Relaxed crystal structures

CdZn3S4 (P-43m), relaxed in r2SCAN:
{"group": "P-43m", "cell": {"a": 5.511}, "sites": [["Cd", "1a", 0, 0, 0], ["Zn", "3c", 0, 0.5, 0.5], ["S", "4e", 0.2625, 0.2625, 0.2625]]}

Cd3ZnS4 (P-43m), relaxed in r2SCAN:
{"group": "P-43m", "cell": {"a": 5.753}, "sites": [["Cd", "3c", 0, 0.5, 0.5], ["Zn", "1a", 0, 0, 0], ["S", "4e", 0.2364, 0.2364, 0.2364]]}
